Relaxed surfaces of TiNbGaGe3 (C2)

Miller indices refer to the conventional cell with roughly a = 5.1 Å, b = 8.6 Å, c = 5.1 Å, beta = 119.8°. A slab's termination, or an adsorbate's site, needn't be the most stable one. Unless it was free, the lattice is the bulk crystal's, which may come from another functional.

A (130) slab (4 Ga, 12 Ge, 4 Nb and 4 Ti atoms), relaxed in RPBE with the first 12 atoms held:
24
Lattice="5.1442 0 0 -1.3799 7.9992 0 0 0 22.7118" pbc="T T F"
Nb 3.827 0.681 9.834
Ge 1.192 6.011 9.83
Ge -0.063 3.36 9.853
Ge 1.255 1.056 10.409
Ti 2.51 3.743 10.441
Ga 3.764 6.397 10.421
Ge 3.827 2.27 12.271
Nb -0.063 4.939 12.274
Ge 1.192 7.618 12.293
Ge 2.51 5.314 12.849
Ti 0 0.002 12.882
Ga 1.255 2.656 12.862
Ge 0.106 1.779 7.406
Ge 2.407 7.12 7.4
Nb 1.179 4.447 7.643
Ge 3.741 4.884 7.634
Ga 2.635 2.2 7.975
Ti -0.127 7.441 8.057
Nb 2.579 1.196 14.596
Ge -0.031 6.557 14.745
Ge 3.753 3.757 14.887
Ti 1.166 4.208 15.099
Ge 0.042 1.522 15.307
Ga 2.548 6.855 15.273

A (130) slab (4 Ga, 12 Ge, 4 Nb and 4 Ti atoms), relaxed in RPBE with the first 12 atoms held:
24
Lattice="5.1442 0 0 -1.3799 7.9992 0 0 0 22.7118" pbc="T T F"
Ge 0.106 1.779 6.156
Ge 2.407 7.12 6.15
Nb 1.179 4.447 6.393
Ge 3.741 4.884 6.384
Ga 2.635 2.2 6.725
Ti -0.127 7.441 6.807
Nb 3.827 0.681 8.584
Ge -0.063 3.36 8.603
Ge 1.192 6.011 8.58
Ge 1.255 1.056 9.159
Ti 2.51 3.743 9.191
Ga 3.764 6.397 9.171
Ge 3.757 2.296 11.095
Nb -0.059 4.978 11.112
Ge 1.203 7.6 11.093
Ga 1.158 2.612 11.56
Ge 2.527 5.326 11.641
Ti 0.014 0.016 11.682
Nb 2.522 1.226 13.366
Ge -0.064 6.564 13.576
Ge 3.722 3.762 13.678
Ti 1.133 4.203 13.812
Ge -0.007 1.541 14.095
Ga 2.513 6.901 14.052

A (130) slab (4 Ga, 12 Ge, 4 Nb and 4 Ti atoms), relaxed in RPBE with the first 12 atoms held:
24
Lattice="5.1442 0 0 -1.3799 7.9992 0 0 0 22.7118" pbc="T T F"
Ge 0.042 1.522 6.155
Ga 2.548 6.855 6.189
Ti 1.166 4.208 6.363
Ge 3.753 3.757 6.575
Ge -0.031 6.557 6.717
Nb 2.579 1.196 6.866
Ti 0 0.002 8.58
Ga 1.255 2.656 8.6
Ge 2.51 5.314 8.613
Ge 3.827 2.27 9.191
Nb -0.063 4.939 9.188
Ge 1.192 7.618 9.169
Ge 1.263 1.101 11.12
Ti 2.479 3.722 11.098
Ga 3.801 6.377 11.081
Ge 1.237 6.036 11.611
Nb 3.836 0.648 11.679
Ge -0.104 3.359 11.689
Ti -0.094 7.429 13.422
Ga 2.659 2.184 13.56
Nb 1.218 4.459 13.821
Ge 3.781 4.878 13.862
Ge 0.121 1.76 14.105
Ge 2.438 7.104 14.085

A (130) slab with H added as an adsorbate (8 Ga, 24 Ge, 1 H, 8 Nb and 8 Ti atoms), relaxed in RPBE with the first 24 atoms held:
49
Lattice="3.7643 7.9992 0 -10.2885 0 0 0 0 22.7118" pbc="T T F"
Ge -5.038 1.779 6.156
Ge 0.106 1.779 6.156
Ge -2.737 7.12 6.15
Ge 2.407 7.12 6.15
Nb -3.965 4.447 6.393
Nb 1.179 4.447 6.393
Ge -6.547 4.884 6.384
Ge -1.403 4.884 6.384
Ga -7.653 2.2 6.725
Ga -2.509 2.2 6.725
Ti -5.271 7.441 6.807
Ti -0.127 7.441 6.807
Nb -6.462 0.681 8.584
Nb -1.317 0.681 8.584
Ge -5.207 3.36 8.603
Ge -0.063 3.36 8.603
Ge -3.952 6.011 8.58
Ge 1.192 6.011 8.58
Ge -9.034 1.056 9.159
Ge -3.889 1.056 9.159
Ti -7.779 3.743 9.191
Ti -2.635 3.743 9.191
Ga -6.524 6.397 9.171
Ga -1.38 6.397 9.171
Ge -6.537 2.294 11.089
Ge -1.377 2.302 11.103
Nb -5.196 4.959 11.089
Nb -0.058 4.98 11.076
Ge -3.963 7.586 11.088
Ge 1.212 7.604 11.075
Ti -5.144 0.01 11.622
Ga -3.987 2.581 11.565
Ga 1.16 2.636 11.594
Ge -2.617 5.307 11.606
Ti -10.275 0.003 11.744
Ge -7.756 5.344 11.689
Nb -7.76 1.211 13.358
Nb -2.583 1.215 13.379
Ge -0.094 6.607 13.481
Ge -6.522 3.69 13.605
Ge -5.247 6.496 13.613
Ge -1.395 3.774 13.66
Ti -3.998 4.202 13.801
Ti 1.178 4.277 13.889
Ga -2.64 6.893 13.975
Ge -5.114 1.494 14.098
Ge 0.032 1.568 14.112
Ga 2.434 6.935 14.208
H 2.123 5.433 15.1

A (130) slab with H added as an adsorbate (8 Ga, 24 Ge, 1 H, 8 Nb and 8 Ti atoms), relaxed in RPBE with the first 24 atoms held:
49
Lattice="3.7643 7.9992 0 -10.2885 0 0 0 0 22.7118" pbc="T T F"
Ge -5.038 1.779 6.156
Ge 0.106 1.779 6.156
Ge -2.737 7.12 6.15
Ge 2.407 7.12 6.15
Nb -3.965 4.447 6.393
Nb 1.179 4.447 6.393
Ge -6.547 4.884 6.384
Ge -1.403 4.884 6.384
Ga -7.653 2.2 6.725
Ga -2.509 2.2 6.725
Ti -5.271 7.441 6.807
Ti -0.127 7.441 6.807
Nb -6.462 0.681 8.584
Nb -1.317 0.681 8.584
Ge -5.207 3.36 8.603
Ge -0.063 3.36 8.603
Ge -3.952 6.011 8.58
Ge 1.192 6.011 8.58
Ge -9.034 1.056 9.159
Ge -3.889 1.056 9.159
Ti -7.779 3.743 9.191
Ti -2.635 3.743 9.191
Ga -6.524 6.397 9.171
Ga -1.38 6.397 9.171
Ge -6.529 2.282 11.092
Ge -1.384 2.283 11.092
Nb -5.189 5.002 11.09
Nb -0.057 4.951 11.091
Ge -3.935 7.616 11.115
Ge 1.187 7.594 11.077
Ga -3.988 2.632 11.586
Ga 1.165 2.585 11.558
Ge -7.771 5.324 11.588
Ge -2.6 5.335 11.649
Ti -6.534 7.976 11.613
Ti -5.112 0.013 11.71
Nb -2.627 1.188 13.355
Nb -7.788 1.378 13.506
Ge -6.441 3.888 13.489
Ge -1.376 3.737 13.63
Ge -0.026 6.495 13.566
Ge -5.205 6.61 13.577
Ti -3.942 4.257 13.847
Ti 1.239 4.048 13.892
Ga -2.615 6.959 14.034
Ge -0.096 1.402 14.055
Ge -5.117 1.599 14.145
Ga 2.517 6.847 14.054
H -8.111 2.67 14.905

A (130) slab with H added as an adsorbate (8 Ga, 24 Ge, 1 H, 8 Nb and 8 Ti atoms), relaxed in RPBE with the first 24 atoms held:
49
Lattice="3.7643 7.9992 0 -10.2885 0 0 0 0 22.7118" pbc="T T F"
Ge -5.038 1.779 6.156
Ge 0.106 1.779 6.156
Ge -2.737 7.12 6.15
Ge 2.407 7.12 6.15
Nb -3.965 4.447 6.393
Nb 1.179 4.447 6.393
Ge -6.547 4.884 6.384
Ge -1.403 4.884 6.384
Ga -7.653 2.2 6.725
Ga -2.509 2.2 6.725
Ti -5.271 7.441 6.807
Ti -0.127 7.441 6.807
Nb -6.462 0.681 8.584
Nb -1.317 0.681 8.584
Ge -5.207 3.36 8.603
Ge -0.063 3.36 8.603
Ge -3.952 6.011 8.58
Ge 1.192 6.011 8.58
Ge -9.034 1.056 9.159
Ge -3.889 1.056 9.159
Ti -7.779 3.743 9.191
Ti -2.635 3.743 9.191
Ga -6.524 6.397 9.171
Ga -1.38 6.397 9.171
Ge -6.515 2.301 11.083
Ge -1.371 2.296 11.095
Nb -5.203 4.975 11.125
Nb -0.064 4.974 11.091
Ge -3.95 7.6 11.091
Ge 1.21 7.606 11.091
Ga 1.184 2.622 11.544
Ti -5.132 0.018 11.648
Ga -3.974 2.605 11.57
Ge -7.766 5.311 11.602
Ge -2.619 5.335 11.629
Ti -10.275 0.013 11.751
Nb -7.699 1.227 13.35
Nb -2.542 1.195 13.411
Ge -0.101 6.544 13.514
Ge -6.535 3.762 13.65
Ge -5.188 6.568 13.603
Ge -1.401 3.824 13.654
Ti -3.985 4.213 13.815
Ti 1.176 4.24 13.815
Ge 0.099 1.676 13.981
Ge -5.094 1.531 14.083
Ga 2.479 6.779 14.054
Ga -2.612 6.958 14.081
H -1.926 0.294 14.997

A (130) slab with N added as an adsorbate (8 Ga, 24 Ge, 1 N, 8 Nb and 8 Ti atoms), relaxed in RPBE with the first 24 atoms held:
49
Lattice="3.7643 7.9992 0 -10.2885 0 0 0 0 22.7118" pbc="T T F"
Ge -5.102 1.522 6.155
Ge 0.042 1.522 6.155
Ga -2.596 6.855 6.189
Ga 2.548 6.855 6.189
Ti -3.978 4.208 6.363
Ti 1.166 4.208 6.363
Ge -6.535 3.757 6.575
Ge -1.391 3.757 6.575
Ge -5.175 6.557 6.717
Ge -0.031 6.557 6.717
Nb -7.71 1.196 6.866
Nb -2.565 1.196 6.866
Ti -5.144 0.002 8.58
Ti 0 0.002 8.58
Ga -9.034 2.656 8.6
Ga -3.889 2.656 8.6
Ge -7.779 5.314 8.613
Ge -2.635 5.314 8.613
Ge -6.462 2.27 9.191
Ge -1.317 2.27 9.191
Nb -5.207 4.939 9.188
Nb -0.063 4.939 9.188
Ge -3.952 7.618 9.169
Ge 1.192 7.618 9.169
Ge -9.044 1.083 11.094
Ge -3.895 1.082 11.112
Ti -7.805 3.721 11.06
Ti -2.68 3.723 11.091
Ga -6.507 6.378 11.071
Ga -1.373 6.394 11.061
Ge -3.925 6.031 11.63
Ge 1.217 6.023 11.608
Nb -6.491 0.679 11.693
Nb -1.319 0.652 11.682
Ge -0.096 3.317 11.675
Ge -5.258 3.352 11.658
Ge -1.477 4.846 13.444
Ti -5.243 7.479 13.39
Ga -7.715 2.191 13.573
Ga -2.481 2.165 13.61
Ge -6.553 4.868 13.601
Ti -0.079 7.317 13.571
Nb -3.978 4.405 13.864
Ge -5.075 1.763 14.033
Nb 1.135 4.596 13.976
Ge -2.765 7.131 14.126
Ge 2.607 7.333 14.188
Ge 0.112 1.86 14.287
N 1.03 6.396 14.866

A (130) slab with N added as an adsorbate (8 Ga, 24 Ge, 1 N, 8 Nb and 8 Ti atoms), relaxed in RPBE with the first 24 atoms held:
49
Lattice="3.7643 7.9992 0 -10.2885 0 0 0 0 22.7118" pbc="T T F"
Ge -5.038 1.779 6.156
Ge 0.106 1.779 6.156
Ge -2.737 7.12 6.15
Ge 2.407 7.12 6.15
Nb -3.965 4.447 6.393
Nb 1.179 4.447 6.393
Ge -6.547 4.884 6.384
Ge -1.403 4.884 6.384
Ga -7.653 2.2 6.725
Ga -2.509 2.2 6.725
Ti -5.271 7.441 6.807
Ti -0.127 7.441 6.807
Nb -6.462 0.681 8.584
Nb -1.317 0.681 8.584
Ge -5.207 3.36 8.603
Ge -0.063 3.36 8.603
Ge -3.952 6.011 8.58
Ge 1.192 6.011 8.58
Ge -9.034 1.056 9.159
Ge -3.889 1.056 9.159
Ti -7.779 3.743 9.191
Ti -2.635 3.743 9.191
Ga -6.524 6.397 9.171
Ga -1.38 6.397 9.171
Ge -6.511 2.289 11.077
Ge -1.362 2.283 11.088
Nb -5.2 4.993 11.13
Nb -0.071 4.96 11.081
Ge -3.957 7.622 11.103
Ge 1.201 7.594 11.071
Ga -3.972 2.627 11.579
Ga 1.193 2.618 11.56
Ge -2.618 5.322 11.605
Ge 2.505 5.326 11.591
Ti -5.115 0.003 11.666
Ti -0.001 0.004 11.745
Nb -2.625 1.172 13.348
Nb -7.814 1.345 13.525
Ge -6.468 3.852 13.476
Ge -1.413 3.797 13.562
Ge -5.232 6.546 13.629
Ge -0.053 6.557 13.575
Ti -3.971 4.247 13.852
Ga -2.632 6.85 13.949
Ti 1.219 4.045 13.976
Ge -5.092 1.558 14.097
Ga 2.458 6.682 14.146
Ge -0.226 1.375 14.207
N -8.954 2.289 14.868

A (130) slab (8 Ga, 24 Ge, 8 Nb and 8 Ti atoms), relaxed in RPBE with the first 24 atoms held:
48
Lattice="3.7643 7.9992 0 -10.2885 0 0 0 0 22.7118" pbc="T T F"
Ge -5.102 1.522 6.155
Ge 0.042 1.522 6.155
Ga -2.596 6.855 6.189
Ga 2.548 6.855 6.189
Ti -3.978 4.208 6.363
Ti 1.166 4.208 6.363
Ge -6.535 3.757 6.575
Ge -1.391 3.757 6.575
Ge -5.175 6.557 6.717
Ge -0.031 6.557 6.717
Nb -7.71 1.196 6.866
Nb -2.565 1.196 6.866
Ti -5.144 0.002 8.58
Ti 0 0.002 8.58
Ga -9.034 2.656 8.6
Ga -3.889 2.656 8.6
Ge -7.779 5.314 8.613
Ge -2.635 5.314 8.613
Ge -6.462 2.27 9.191
Ge -1.317 2.27 9.191
Nb -5.207 4.939 9.188
Nb -0.063 4.939 9.188
Ge -3.952 7.618 9.169
Ge 1.192 7.618 9.169
Ge -9.032 1.092 11.109
Ge -3.888 1.091 11.112
Ti -7.814 3.72 11.105
Ti -2.668 3.716 11.11
Ga -6.489 6.369 11.086
Ga -1.347 6.367 11.089
Ge -3.91 6.034 11.601
Ge 1.234 6.036 11.602
Nb -6.458 0.645 11.676
Nb -1.313 0.644 11.665
Ge -5.255 3.347 11.69
Ge -0.108 3.348 11.689
Ti -5.239 7.42 13.416
Ti -0.098 7.417 13.419
Ga -7.658 2.165 13.553
Ga -2.501 2.156 13.563
Nb -3.922 4.458 13.81
Nb 1.222 4.463 13.811
Ge -6.506 4.877 13.841
Ge -1.362 4.871 13.849
Ge 0.089 1.741 14.112
Ge -5.043 1.753 14.102
Ge -2.706 7.106 14.085
Ge 2.437 7.116 14.086
